Relaxed point defects in Ag2CdSiTeSe3 (Cm)

Each is one defect in a periodic cell, named by the atoms that it adds and removes. Nearby atoms may have rearranged, and its site needn't be the most stable one. Unless it was free, the lattice is the bulk crystal's, which may come from another functional.

One interstitial Al atom (Ag12AlCd6Se18Si6Te6, charge +3), relaxed in HSE06:
49
Lattice="8.3615 -4.1361 -6.0269 4.3177 -8.2721 6.0963 -4.3177 -8.2721 -6.0963" pbc="T T T"
Se 4.186 -8.025 -7.951
Te 3.832 -12.41 -7.668
Ag 4.008 -10.022 -6.34
Ag 0.226 -10.475 -6.105
Ag 3.921 -14.411 -5.816
Ag 4.299 -6.594 -5.8
Se 6.21 -14.225 -4.578
Se -2.01 -10.587 -4.618
Se 6.277 -18.8 -4.518
Se 2.189 -10.076 -4.471
Se 2.091 -6.398 -4.465
Se -2.214 -5.967 -4.536
Se 6.397 -5.829 -4.543
Se 1.817 -14.647 -4.383
Se 6.275 -10.532 -4.322
Si -2.187 -12.276 -3.161
Cd -2.24 -8.28 -3.224
Si 10.379 -16.558 -3.115
Cd 6.148 -16.528 -3.131
Si 6.063 -12.526 -3.112
Si 1.918 -8.238 -3.141
Cd 1.979 -4.079 -3.075
Si 6.167 -4.043 -3.12
Cd 1.949 -12.321 -3.033
Al 8.295 -10.27 -3.046
Cd 5.836 -7.832 -3.005
Se 0.05 -8.299 -1.874
Se 8.477 -8.175 -1.874
Se 4.339 -4.1 -1.789
Se 4.303 -12.526 -1.745
Te 8.139 -12.451 -1.595
Te -0.377 -4.1 -1.579
Te 3.889 -16.515 -1.525
Te -0.377 -12.303 -1.482
Te 3.725 -8.444 -1.409
Ag 4.462 -6.143 -0.235
Ag -0.058 -6.385 -0.139
Ag 0.065 -14.555 -0.004
Ag 8.522 -10.109 0.047
Ag 0.236 -1.954 0.012
Ag 4.303 -14.375 0.149
Ag 4.446 -10.723 0.095
Ag 0.088 -10.006 0.08
Se 2.18 -10.666 1.454
Se 6.409 -10.061 1.607
Se 1.978 -6.007 1.715
Cd 2.341 -8.601 3.006
Si 6.268 -8.258 2.999
Se 4.483 -8.265 4.405

One interstitial Al atom (Ag12AlCd6Se18Si6Te6, charge +2, atomic moments summing to 0.6 μB), relaxed in HSE06:
49
Lattice="8.3615 -4.1361 -6.0269 4.3177 -8.2721 6.0963 -4.3177 -8.2721 -6.0963" pbc="T T T"
Cd 6.088 -12.416 -9.23
Se 4.23 -8.02 -7.943
Te 3.831 -12.417 -7.593
Ag 4.087 -10.008 -6.293
Ag 8.183 -10.51 -6.196
Ag 0.236 -10.459 -6.103
Ag 3.889 -14.593 -5.905
Ag 8.447 -14.164 -5.895
Ag 4.28 -6.577 -5.814
Se 6.153 -14.34 -4.633
Se -2.007 -10.573 -4.608
Se 2.186 -10.06 -4.464
Se 2.08 -6.394 -4.452
Se -2.236 -5.961 -4.528
Se 6.373 -5.775 -4.535
Se 6.33 -18.78 -4.444
Se 1.833 -14.642 -4.371
Se 6.226 -10.472 -4.337
Cd 5.751 -7.939 -3.226
Cd 6.172 -16.517 -3.102
Si 10.408 -16.531 -3.13
Si 6.075 -12.605 -3.143
Al 8.264 -10.289 -3.083
Si 1.898 -8.234 -3.116
Cd 2.039 -4.044 -3.103
Si 6.19 -4.034 -3.076
Cd 1.926 -12.304 -3.004
Se 0.025 -8.328 -1.854
Se 8.439 -8.173 -1.948
Se 4.271 -12.55 -1.775
Se 4.351 -4.109 -1.755
Te -0.329 -4.087 -1.618
Te 3.902 -16.504 -1.509
Te 8.256 -12.366 -1.532
Te -0.41 -12.318 -1.489
Te 3.729 -8.412 -1.422
Ag 4.415 -6.151 -0.17
Ag 0.044 -14.578 -0.029
Ag 4.505 -10.725 0.022
Ag 8.616 -10.001 0.092
Ag 0.202 -1.992 0.072
Ag 4.286 -14.328 0.172
Se 2.229 -10.638 1.445
Se 6.445 -10.028 1.582
Se 1.957 -5.992 1.676
Si 2.106 -4.02 2.92
Si 6.286 -8.25 3.009
Cd 2.332 -8.593 3.075
Se 4.518 -8.304 4.421

One interstitial Al atom (Ag12AlCd6Se18Si6Te6, charge +1), relaxed in HSE06:
49
Lattice="8.3615 -4.1361 -6.0269 4.3177 -8.2721 6.0963 -4.3177 -8.2721 -6.0963" pbc="T T T"
Si 1.963 -12.239 -9.102
Se 4.332 -8.254 -7.921
Te 3.906 -12.354 -7.539
Ag 8.222 -10.387 -6.065
Ag 8.239 -6.148 -6.113
Ag 4.208 -14.647 -6.011
Ag 4.195 -10.145 -5.953
Al 6.209 -8.261 -5.953
Ag 4.271 -6.319 -6
Ag -0.107 -10.466 -5.893
Se -2.34 -10.583 -4.564
Se -2.242 -6.008 -4.627
Se 2.041 -14.746 -4.511
Se 6.331 -14.344 -4.481
Se 2.037 -10.085 -4.472
Se 2.092 -6.458 -4.521
Se 6.352 -18.759 -4.442
Se 6.247 -10.701 -4.352
Se 6.288 -5.834 -4.337
Cd 2.421 -4.118 -3.285
Cd -2.191 -8.297 -3.156
Cd 6.094 -16.54 -3.073
Si 6.209 -12.589 -3.056
Cd 2.055 -12.44 -3.114
Si 1.987 -8.261 -3.104
Cd 6.264 -8.267 -3.053
Si 10.342 -8.273 -3.123
Te -0.2 -4.153 -1.881
Se 4.361 -12.535 -1.752
Se 0.119 -8.218 -1.812
Te -0.351 -12.39 -1.668
Se 8.564 -8.292 -1.716
Se 4.46 -4.059 -1.654
Te 3.818 -16.587 -1.5
Te 8.182 -12.428 -1.515
Te 3.922 -8.24 -1.526
Ag 0.021 -14.626 -0.133
Ag 4.333 -10.542 -0.075
Ag 0.063 -10.18 -0.084
Ag 4.306 -14.383 0.104
Ag 8.575 -10.201 0.099
Ag 4.25 -6.04 0.102
Se 2.152 -10.572 1.442
Se 6.357 -10.096 1.539
Se 2.019 -5.932 1.488
Si 2.046 -12.415 2.741
Cd 2.087 -8.246 2.865
Si 6.247 -8.293 2.953
Se 4.377 -8.318 4.244
